Relaxed structures from a DFT study of atomic B adsorbed on W(110)

They can include metastable forms and reference structures, such as a clean host or a free molecule. Learned potentials proposed many of the starting structures, and made any amorphous part.

A slab (BW64), relaxed in rev-vdW-DF2 with the first 32 atoms held:
65
Lattice="10.9878 0 0 -3.6626 10.3594 0 0 0 20" pbc="T T F"
W 0 0 6
W 2.747 0 6
W 5.494 0 6
W 8.241 0 6
W -0.916 2.59 6
W 1.831 2.59 6
W 4.578 2.59 6
W 7.325 2.59 6
W -1.831 5.18 6
W 0.916 5.18 6
W 3.663 5.18 6
W 6.41 5.18 6
W -2.747 7.769 6
W 0 7.769 6
W 2.747 7.769 6
W 5.494 7.769 6
W 0.916 1.295 8.243
W 3.663 1.295 8.243
W 6.41 1.295 8.243
W 9.156 1.295 8.243
W 0 3.885 8.243
W 2.747 3.885 8.243
W 5.494 3.885 8.243
W 8.241 3.885 8.243
W -0.916 6.475 8.243
W 1.831 6.475 8.243
W 4.578 6.475 8.243
W 7.325 6.475 8.243
W -1.831 9.064 8.243
W 0.916 9.064 8.243
W 3.663 9.064 8.243
W 6.41 9.064 8.243
W 4.602 2.623 10.448
W 8.218 7.736 10.448
W 2.747 0 10.475
W 5.489 0.009 10.5
W 8.241 0 10.49
W -0.894 2.575 10.501
W 1.841 2.588 10.5
W 7.341 2.588 10.488
W -1.824 5.166 10.488
W 0.916 5.18 10.49
W 3.655 5.194 10.488
W 6.41 5.18 10.489
W -0.01 7.772 10.5
W 2.726 7.785 10.501
W 5.478 7.771 10.488
W -3.657 10.351 10.5
W 5.502 3.896 12.637
W 7.317 6.463 12.637
W 0.978 1.25 12.743
W 6.445 1.299 12.658
W 9.188 1.289 12.663
W 3.732 1.393 12.65
W 0.016 3.857 12.663
W 2.739 3.919 12.658
W 8.252 3.877 12.656
W -0.907 6.439 12.658
W 1.815 6.502 12.663
W 4.568 6.482 12.656
W -1.9 8.966 12.65
W 0.853 9.109 12.743
W 3.631 9.07 12.663
W 6.374 9.06 12.658
B 2.747 0 13.876
